Relaxed structures from a DFT study of atomic C adsorbed on Si-terminated TiSi(210) (axes b < c < a)

They can include metastable forms and reference structures, such as a clean host or a free molecule. Learned potentials proposed many of the starting structures, and made any amorphous part.

A slab (CSi32Ti32), relaxed in rev-vdW-DF2 with the first 36 atoms held:
65
Lattice="10.9641 0 0 -4.5495 8.8918 0 0 0 22.5" pbc="T T F"
Si -0.157 1.901 6
Si 4.657 3.206 6
Si -2.432 6.347 6
Si 2.382 7.652 6
Ti 2.087 3.151 6.142
Ti 6.984 4.295 6.142
Ti -0.188 7.597 6.142
Ti 4.709 8.741 6.142
Ti 1.447 0.019 6.636
Ti 6.344 1.162 6.636
Ti -0.828 4.465 6.636
Ti 4.069 5.608 6.636
Si 3.774 1.107 6.778
Si 8.588 2.413 6.778
Si 1.499 5.553 6.778
Si 6.313 6.859 6.778
Si 8.401 0.67 8.426
Si 2.251 1.975 8.426
Si 6.126 5.116 8.426
Si -0.024 6.421 8.426
Ti -0.319 1.92 8.568
Ti 4.578 3.064 8.568
Ti -2.594 6.366 8.568
Ti 2.303 7.51 8.568
Ti 7.73 3.234 9.062
Ti 1.663 4.377 9.062
Ti 5.455 7.68 9.062
Ti -0.612 8.823 9.062
Si 6.182 1.181 9.204
Si -0.907 4.322 9.204
Si 3.907 5.627 9.204
Si -3.182 8.768 9.204
Si -0.155 0.744 10.852
Si 3.72 3.885 10.852
Si -2.43 5.19 10.852
Si 1.445 8.331 10.852
Ti 8.231 0.701 11.033
Ti 2.17 1.827 11.038
Ti 5.954 5.144 11.037
Ti -0.103 6.264 11.022
Ti 5.31 2.006 11.512
Ti -0.749 3.138 11.505
Ti 3.058 6.443 11.51
Ti -3.028 7.593 11.493
Si 7.617 3.136 11.627
Si 1.516 4.358 11.637
Si 5.348 7.585 11.626
Si -0.755 8.792 11.611
Ti 3.597 3.908 13.345
Ti -0.18 0.629 13.351
Ti -2.478 5.061 13.358
Si -1 7.169 13.448
Ti 1.33 8.351 13.444
Si 1.319 2.704 13.526
Si 6.181 3.926 13.527
Si 3.951 8.39 13.488
Ti 2.961 0.821 13.764
Ti 7.877 1.919 13.776
Ti 5.608 6.361 13.78
Ti 0.696 5.269 13.855
Si 5.236 1.866 14.204
Si -0.934 3.152 14.202
Si -3.191 7.621 14.188
Si 3.061 6.278 14.273
C 1.337 6.86 14.759

A slab (CSi32Ti32), relaxed in rev-vdW-DF2 with the first 36 atoms held:
65
Lattice="10.9641 0 0 -4.5495 8.8918 0 0 0 22.5" pbc="T T F"
Si -0.157 1.901 6
Si 4.657 3.206 6
Si -2.432 6.347 6
Si 2.382 7.652 6
Ti 2.087 3.151 6.142
Ti 6.984 4.295 6.142
Ti -0.188 7.597 6.142
Ti 4.709 8.741 6.142
Ti 1.447 0.019 6.636
Ti 6.344 1.162 6.636
Ti -0.828 4.465 6.636
Ti 4.069 5.608 6.636
Si 3.774 1.107 6.778
Si 8.588 2.413 6.778
Si 1.499 5.553 6.778
Si 6.313 6.859 6.778
Si 8.401 0.67 8.426
Si 2.251 1.975 8.426
Si 6.126 5.116 8.426
Si -0.024 6.421 8.426
Ti -0.319 1.92 8.568
Ti 4.578 3.064 8.568
Ti -2.594 6.366 8.568
Ti 2.303 7.51 8.568
Ti 7.73 3.234 9.062
Ti 1.663 4.377 9.062
Ti 5.455 7.68 9.062
Ti -0.612 8.823 9.062
Si 6.182 1.181 9.204
Si -0.907 4.322 9.204
Si 3.907 5.627 9.204
Si -3.182 8.768 9.204
Si -0.155 0.744 10.852
Si 3.72 3.885 10.852
Si -2.43 5.19 10.852
Si 1.445 8.331 10.852
Ti 2.203 1.802 11.012
Ti 5.94 5.156 11.024
Ti -0.11 6.263 11.029
Ti 8.229 0.713 11.056
Ti 5.302 1.99 11.519
Ti 3.032 6.439 11.506
Ti -3.037 7.597 11.499
Si 7.583 3.141 11.608
Si 5.325 7.578 11.622
Si -0.751 8.767 11.621
Si 1.511 4.337 11.651
Ti -0.766 3.145 11.777
Ti -0.131 0.503 13.341
Ti -2.601 5.186 13.298
Si 1.463 2.609 13.421
Ti 3.628 3.914 13.358
Ti 1.323 8.378 13.354
Si 6.164 3.938 13.489
Si -0.935 7.144 13.518
Si 3.893 8.392 13.535
Ti 3.07 0.78 13.807
Ti 8.109 2.135 13.826
Ti 0.46 5.044 13.836
Ti 5.581 6.374 13.786
C -1.405 3.81 13.938
Si 5.338 1.854 14.218
Si 2.883 6.269 14.151
Si -3.154 7.62 14.225
Si -0.405 2.591 14.832

A slab (CSi32Ti32), relaxed in rev-vdW-DF2 with the first 36 atoms held:
65
Lattice="10.9641 0 0 -4.5495 8.8918 0 0 0 22.5" pbc="T T F"
Si -0.157 1.901 6
Si 4.657 3.206 6
Si -2.432 6.347 6
Si 2.382 7.652 6
Ti 2.087 3.151 6.142
Ti 6.984 4.295 6.142
Ti -0.188 7.597 6.142
Ti 4.709 8.741 6.142
Ti 1.447 0.019 6.636
Ti 6.344 1.162 6.636
Ti -0.828 4.465 6.636
Ti 4.069 5.608 6.636
Si 3.774 1.107 6.778
Si 8.588 2.413 6.778
Si 1.499 5.553 6.778
Si 6.313 6.859 6.778
Si 8.401 0.67 8.426
Si 2.251 1.975 8.426
Si 6.126 5.116 8.426
Si -0.024 6.421 8.426
Ti -0.319 1.92 8.568
Ti 4.578 3.064 8.568
Ti -2.594 6.366 8.568
Ti 2.303 7.51 8.568
Ti 7.73 3.234 9.062
Ti 1.663 4.377 9.062
Ti 5.455 7.68 9.062
Ti -0.612 8.823 9.062
Si 6.182 1.181 9.204
Si -0.907 4.322 9.204
Si 3.907 5.627 9.204
Si -3.182 8.768 9.204
Si -0.155 0.744 10.852
Si 3.72 3.885 10.852
Si -2.43 5.19 10.852
Si 1.445 8.331 10.852
Ti 8.229 0.701 11.041
Ti 2.17 1.821 11.038
Ti 5.948 5.151 11.032
Ti -0.107 6.276 11.037
Ti 5.307 1.993 11.507
Ti -0.76 3.132 11.496
Ti 3.055 6.447 11.508
Ti -3.013 7.587 11.514
Si 7.604 3.126 11.615
Si 1.513 4.352 11.617
Si 5.348 7.596 11.634
Si -0.757 8.776 11.642
Ti 3.583 3.908 13.349
Ti -0.211 0.66 13.362
Ti 8.357 5.08 13.364
Ti 1.298 8.326 13.359
Si 1.327 2.725 13.514
Si 6.116 3.897 13.516
Si 3.906 8.393 13.521
Si -0.963 7.108 13.658
Ti 2.924 0.791 13.789
Ti 7.863 1.942 13.784
Ti 0.787 5.275 13.828
Ti 5.593 6.354 13.771
Si 5.224 1.809 14.181
Si 3.044 6.31 14.209
Si -3.24 7.662 14.185
Si -0.952 3.269 14.258
C -1.025 5.19 14.569

A slab (CSi32Ti32), relaxed in rev-vdW-DF2 with the first 36 atoms held:
65
Lattice="10.9641 0 0 -4.5495 8.8918 0 0 0 22.5" pbc="T T F"
Si -0.157 1.901 6
Si 4.657 3.206 6
Si -2.432 6.347 6
Si 2.382 7.652 6
Ti 2.087 3.151 6.142
Ti 6.984 4.295 6.142
Ti -0.188 7.597 6.142
Ti 4.709 8.741 6.142
Ti 1.447 0.019 6.636
Ti 6.344 1.162 6.636
Ti -0.828 4.465 6.636
Ti 4.069 5.608 6.636
Si 3.774 1.107 6.778
Si 8.588 2.413 6.778
Si 1.499 5.553 6.778
Si 6.313 6.859 6.778
Si 8.401 0.67 8.426
Si 2.251 1.975 8.426
Si 6.126 5.116 8.426
Si -0.024 6.421 8.426
Ti -0.319 1.92 8.568
Ti 4.578 3.064 8.568
Ti -2.594 6.366 8.568
Ti 2.303 7.51 8.568
Ti 7.73 3.234 9.062
Ti 1.663 4.377 9.062
Ti 5.455 7.68 9.062
Ti -0.612 8.823 9.062
Si 6.182 1.181 9.204
Si -0.907 4.322 9.204
Si 3.907 5.627 9.204
Si -3.182 8.768 9.204
Si -0.155 0.744 10.852
Si 3.72 3.885 10.852
Si -2.43 5.19 10.852
Si 1.445 8.331 10.852
Ti 8.226 0.702 11.028
Ti 5.952 5.134 11.029
Ti -0.099 6.276 11.035
Ti 2.173 1.819 11.065
Ti 5.321 2.003 11.514
Ti 3.041 6.443 11.514
Ti -3.012 7.583 11.502
Si 7.609 3.144 11.643
Si 1.502 4.327 11.646
Si 5.344 7.552 11.595
Si -0.749 8.803 11.626
Ti -0.777 3.131 11.677
Ti -0.102 0.502 13.302
Ti -2.622 5.234 13.321
Ti 3.568 3.906 13.378
Ti 1.345 8.384 13.351
Si 6.151 3.931 13.502
Si -0.94 7.217 13.501
Si 3.942 8.395 13.475
Si 1.228 2.716 13.609
Ti 2.993 0.864 13.776
Ti 8.168 2.066 13.814
Ti 0.78 5.403 13.768
Ti 5.648 6.378 13.774
C -0.673 2.265 13.87
Si 5.325 1.839 14.204
Si 3.056 6.327 14.209
Si -3.128 7.632 14.266
Si -1.051 3.883 14.634

A slab (CSi32Ti32), relaxed in rev-vdW-DF2 with the first 36 atoms held:
65
Lattice="10.9641 0 0 -4.5495 8.8918 0 0 0 22.5" pbc="T T F"
Si -0.157 1.901 6
Si 4.657 3.206 6
Si -2.432 6.347 6
Si 2.382 7.652 6
Ti 2.087 3.151 6.142
Ti 6.984 4.295 6.142
Ti -0.188 7.597 6.142
Ti 4.709 8.741 6.142
Ti 1.447 0.019 6.636
Ti 6.344 1.162 6.636
Ti -0.828 4.465 6.636
Ti 4.069 5.608 6.636
Si 3.774 1.107 6.778
Si 8.588 2.413 6.778
Si 1.499 5.553 6.778
Si 6.313 6.859 6.778
Si 8.401 0.67 8.426
Si 2.251 1.975 8.426
Si 6.126 5.116 8.426
Si -0.024 6.421 8.426
Ti -0.319 1.92 8.568
Ti 4.578 3.064 8.568
Ti -2.594 6.366 8.568
Ti 2.303 7.51 8.568
Ti 7.73 3.234 9.062
Ti 1.663 4.377 9.062
Ti 5.455 7.68 9.062
Ti -0.612 8.823 9.062
Si 6.182 1.181 9.204
Si -0.907 4.322 9.204
Si 3.907 5.627 9.204
Si -3.182 8.768 9.204
Si -0.155 0.744 10.852
Si 3.72 3.885 10.852
Si -2.43 5.19 10.852
Si 1.445 8.331 10.852
Ti 8.228 0.693 11.038
Ti 2.178 1.81 11.034
Ti 5.959 5.131 11.035
Ti -0.096 6.261 11.043
Ti 5.323 2.006 11.517
Ti -0.761 3.136 11.506
Ti 3.028 6.441 11.497
Ti -3.015 7.596 11.507
Si 7.607 3.141 11.641
Si 1.504 4.335 11.616
Si 5.348 7.571 11.615
Si -0.742 8.782 11.632
Ti -0.221 0.619 13.35
Ti 3.527 3.802 13.363
Ti -2.522 5.073 13.358
Ti 1.343 8.335 13.362
Si 1.253 2.679 13.515
Si -0.94 7.147 13.521
Si 3.916 8.368 13.51
Si 6.134 3.947 13.65
Ti 2.941 0.814 13.768
Ti 7.833 1.901 13.783
Ti 0.689 5.238 13.786
Ti 5.669 6.439 13.82
Si 5.246 1.782 14.187
Si -0.963 3.179 14.182
Si -3.135 7.666 14.21
Si 3.023 6.203 14.26
C 4.538 5.023 14.566
